Relaxed structures: Fm-3m PbTe(100) on Ia-3 Lu2O3(100)

5 cells of PbTe(100) on 1 of Lu2O3(100), with [031] along [001]; the film is strained by −0.5% and −0.5% in the plane and +0.3% along its normal. The learned potential PET-MAD placed the film on the substrate, for up to three pairs of terminations. DFT then relaxed up to 6 Å on each side of the interface, with the rest of the substrate held and the rest of the film rigid, and the same atoms of each slab alone.

The interface (64 Lu, 96 O, 35 Pb and 35 Te atoms), relaxed in r2SCAN+rVV10:
230
Lattice="10.2395 0 0 0 10.2395 0 0 0 57.6" pbc="T T F"
O 8.641 6.395 6.961
Lu 4.771 7.437 8.167
Lu 9.754 7.615 8.168
Lu 7.916 5.096 8.417
Lu 2.535 0.127 8.503
O 1.357 8.552 8.899
O 3.85 1.578 9.137
O 6.37 6.756 9.117
O 9.248 3.618 9.176
O 3.634 6.191 9.225
O 4.071 9.027 9.261
O 8.786 9.011 9.251
O 6.956 0.855 9.389
O 6.459 3.995 9.606
O 1.242 1.13 9.698
O 9.104 6.34 9.733
Lu 5.287 0.431 10.392
Lu 7.758 2.461 10.351
Lu 5.215 5.334 10.58
Lu 2.547 7.615 10.566
Lu 7.63 7.798 10.606
Lu 10.178 9.929 10.57
Lu 2.668 2.428 10.663
Lu 10.121 4.731 10.717
O 4.031 3.875 11.624
O 1.131 6.339 11.572
O 6.14 9.032 11.619
O 9.194 1.216 11.656
O 1.256 3.55 11.949
O 6.685 6.244 11.939
O 1.57 9.105 11.879
O 3.576 1.097 11.954
O 6.373 1.624 12.026
O 8.688 4.011 12
O 3.877 6.683 12.041
O 8.98 8.693 12.09
Lu 7.64 0.053 12.82
Lu 2.584 5.116 12.832
Lu 4.822 2.536 13.172
Lu 9.899 2.548 13.179
Lu 0.331 7.689 13.163
Lu 5.445 7.681 13.162
Lu 7.667 5.125 13.518
Lu 2.564 10.225 13.499
O 1.23 1.562 14.304
O 6.349 3.558 14.304
O 9.01 6.682 14.304
O 3.89 8.678 14.304
O 8.678 1.11 14.424
O 3.558 4.01 14.424
O 1.562 6.229 14.424
O 6.682 9.13 14.424
O 4.01 1.23 14.757
O 9.13 3.89 14.757
O 6.229 6.349 14.757
O 1.11 9.01 14.757
Lu 0 0.339 15.755
Lu 2.56 2.56 15.755
Lu 7.68 2.56 15.755
Lu 5.12 4.78 15.755
Lu 0 5.459 15.755
Lu 2.56 7.68 15.755
Lu 7.68 7.68 15.755
Lu 5.12 9.9 15.755
O 6.229 1.23 16.753
O 1.11 3.89 16.753
O 4.01 6.349 16.753
O 9.13 9.01 16.753
O 1.562 1.11 17.085
O 6.682 4.01 17.085
O 8.678 6.229 17.085
O 3.558 9.13 17.085
O 9.01 1.562 17.205
O 3.89 3.558 17.205
O 1.23 6.682 17.205
O 6.349 8.678 17.205
Lu 7.68 0 17.975
Lu 2.56 5.12 17.975
Lu 0.339 2.56 18.314
Lu 5.459 2.56 18.314
Lu 4.78 7.68 18.314
Lu 9.9 7.68 18.314
Lu 2.56 0 18.654
Lu 7.68 5.12 18.654
O 3.89 1.562 19.424
O 9.01 3.558 19.424
O 6.349 6.682 19.424
O 1.23 8.678 19.424
O 6.682 1.11 19.544
O 1.562 4.01 19.544
O 3.558 6.229 19.544
O 8.678 9.13 19.544
O 1.11 1.23 19.876
O 6.229 3.89 19.876
O 9.13 6.349 19.876
O 4.01 9.01 19.876
Lu 5.12 0.339 20.874
Lu 2.56 2.56 20.874
Lu 7.68 2.56 20.874
Lu 0 4.78 20.874
Lu 5.12 5.459 20.874
Lu 2.56 7.68 20.874
Lu 7.68 7.68 20.874
Lu 0 9.9 20.874
O 9.13 1.23 21.872
O 4.01 3.89 21.872
O 1.11 6.349 21.872
O 6.229 9.01 21.872
O 3.558 1.11 22.204
O 8.678 4.01 22.204
O 6.682 6.229 22.204
O 1.562 9.13 22.204
O 6.349 1.562 22.325
O 1.23 3.558 22.325
O 3.89 6.682 22.325
O 9.01 8.678 22.325
Lu 7.678 0.03 23.09
Lu 2.572 5.119 23.058
Lu 4.811 2.581 23.427
Lu 9.868 2.563 23.434
Lu 5.436 7.687 23.416
Lu 0.348 7.671 23.453
Lu 7.704 5.125 23.81
Lu 2.574 10.195 23.763
O 1.202 1.506 24.404
O 6.402 3.572 24.591
O 3.595 4.042 24.567
O 3.887 8.643 24.582
O 6.661 9.156 24.641
O 8.624 1.163 24.697
O 1.591 6.2 24.668
O 9.05 6.666 24.742
O 4.04 1.234 24.96
O 6.266 6.395 24.968
O 1.103 8.967 24.988
O 9.154 3.907 25.062
Lu 2.52 2.533 25.809
Lu 7.614 7.835 25.915
Lu 10.228 0.292 25.953
Lu 5.136 4.852 25.965
Lu 0.183 5.442 25.994
Lu 5.056 9.9 26.018
Lu 7.734 2.617 26.14
Lu 2.527 7.71 26.169
O 8.957 9.115 26.9
O 1.129 3.799 27.044
O 1.597 1.062 27.057
O 3.886 3.564 27.09
O 6.253 1.176 27.173
O 3.985 6.302 27.152
O 3.56 9.178 27.284
O 6.528 3.939 27.407
O 6.36 8.674 27.418
O 1.249 6.505 27.474
O 9.078 1.552 27.599
Lu 2.605 4.967 28.178
Lu 7.738 10.145 28.192
Lu 5.199 2.628 28.31
Lu 0.793 2.22 28.472
Pb 4.644 8.04 28.808
O 2.718 2.943 29.162
Te 7.91 8.012 30.766
Te 1.793 9.979 30.815
Pb 0.643 7.077 30.936
Te 6.016 1.601 30.967
Te 9.995 3.857 30.983
Pb 6.941 4.792 31.049
Te 3.794 5.693 31.028
Pb 9.158 0.758 31.335
Pb 2.955 2.723 31.335
Te 6.888 4.851 34.143
Te 0.718 6.947 34.118
Pb 7.824 7.954 34.072
Pb 1.864 9.98 34.106
Pb 9.997 3.888 34.247
Pb 3.783 5.92 34.227
Te 8.951 0.768 34.31
Pb 5.817 1.72 34.304
Te 4.835 8.95 34.279
Te 2.785 2.829 34.521
Pb 8.934 0.77 37.518
Te 5.862 1.794 37.518
Pb 2.79 2.818 37.518
Te 9.958 3.842 37.518
Pb 6.886 4.866 37.518
Te 3.814 5.89 37.518
Pb 0.742 6.914 37.518
Te 7.91 7.938 37.518
Pb 4.838 8.962 37.518
Te 1.766 9.986 37.518
Te 8.934 0.77 40.781
Pb 5.862 1.794 40.781
Te 2.79 2.818 40.781
Pb 9.958 3.842 40.781
Te 6.886 4.866 40.781
Pb 3.814 5.89 40.781
Te 0.742 6.914 40.781
Pb 7.91 7.938 40.781
Te 4.838 8.962 40.781
Pb 1.766 9.986 40.781
Pb 8.934 0.77 44.044
Te 5.862 1.794 44.044
Pb 2.79 2.818 44.044
Te 9.958 3.842 44.044
Pb 6.886 4.866 44.044
Te 3.814 5.89 44.044
Pb 0.742 6.914 44.044
Te 7.91 7.938 44.044
Pb 4.838 8.962 44.044
Te 1.766 9.986 44.044
Te 8.936 0.766 47.332
Te 2.793 2.814 47.332
Te 6.888 4.862 47.332
Te 0.745 6.91 47.332
Te 4.84 8.957 47.332
Pb 5.868 1.791 47.434
Pb 9.963 3.839 47.434
Pb 3.82 5.887 47.434
Pb 7.915 7.935 47.434
Pb 1.772 9.983 47.434
Pb 8.938 0.773 50.407
Pb 2.794 2.821 50.407
Pb 6.89 4.869 50.407
Pb 0.747 6.917 50.407
Pb 4.842 8.964 50.407
Te 5.863 1.794 50.561
Te 9.959 3.842 50.561
Te 3.815 5.89 50.561
Te 7.911 7.938 50.561
Te 1.767 9.986 50.561

The strained slab of Fm-3m PbTe(100) alone (35 Pb and 35 Te atoms), relaxed in r2SCAN+rVV10:
70
Lattice="10.2395 0 0 0 10.2395 0 0 0 33.6" pbc="T T F"
Te 5.864 1.801 7.021
Te 9.959 3.849 7.021
Te 3.816 5.897 7.021
Te 7.911 7.945 7.021
Te 1.768 9.992 7.021
Pb 8.937 0.777 7.175
Pb 2.793 2.825 7.175
Pb 6.889 4.872 7.175
Pb 0.745 6.92 7.175
Pb 4.841 8.968 7.175
Pb 5.867 1.799 10.152
Pb 9.963 3.847 10.152
Pb 3.819 5.895 10.152
Pb 7.915 7.942 10.152
Pb 1.771 9.99 10.152
Te 8.936 0.774 10.251
Te 2.792 2.822 10.251
Te 6.888 4.87 10.251
Te 0.745 6.918 10.251
Te 4.84 8.966 10.251
Pb 8.933 0.777 13.536
Te 5.861 1.801 13.536
Pb 2.789 2.825 13.536
Te 9.957 3.849 13.536
Pb 6.885 4.873 13.536
Te 3.813 5.897 13.536
Pb 0.742 6.921 13.536
Te 7.909 7.945 13.536
Pb 4.837 8.969 13.536
Te 1.766 9.993 13.536
Te 8.933 0.777 16.799
Pb 5.861 1.801 16.799
Te 2.789 2.825 16.799
Pb 9.957 3.849 16.799
Te 6.885 4.873 16.799
Pb 3.813 5.897 16.799
Te 0.742 6.921 16.799
Pb 7.909 7.945 16.799
Te 4.837 8.969 16.799
Pb 1.766 9.993 16.799
Pb 8.933 0.777 20.062
Te 5.861 1.801 20.062
Pb 2.789 2.825 20.062
Te 9.957 3.849 20.062
Pb 6.885 4.873 20.062
Te 3.813 5.897 20.062
Pb 0.742 6.921 20.062
Te 7.909 7.945 20.062
Pb 4.837 8.969 20.062
Te 1.766 9.993 20.062
Te 8.936 0.773 23.35
Te 2.792 2.821 23.35
Te 6.888 4.868 23.35
Te 0.744 6.916 23.35
Te 4.84 8.964 23.35
Pb 5.867 1.798 23.452
Pb 9.963 3.846 23.452
Pb 3.819 5.894 23.452
Pb 7.915 7.942 23.452
Pb 1.771 9.99 23.452
Pb 8.938 0.78 26.425
Pb 2.794 2.827 26.425
Pb 6.89 4.875 26.425
Pb 0.746 6.923 26.425
Pb 4.842 8.971 26.425
Te 5.863 1.801 26.578
Te 9.958 3.849 26.578
Te 3.815 5.896 26.578
Te 7.91 7.944 26.578
Te 1.767 9.992 26.578
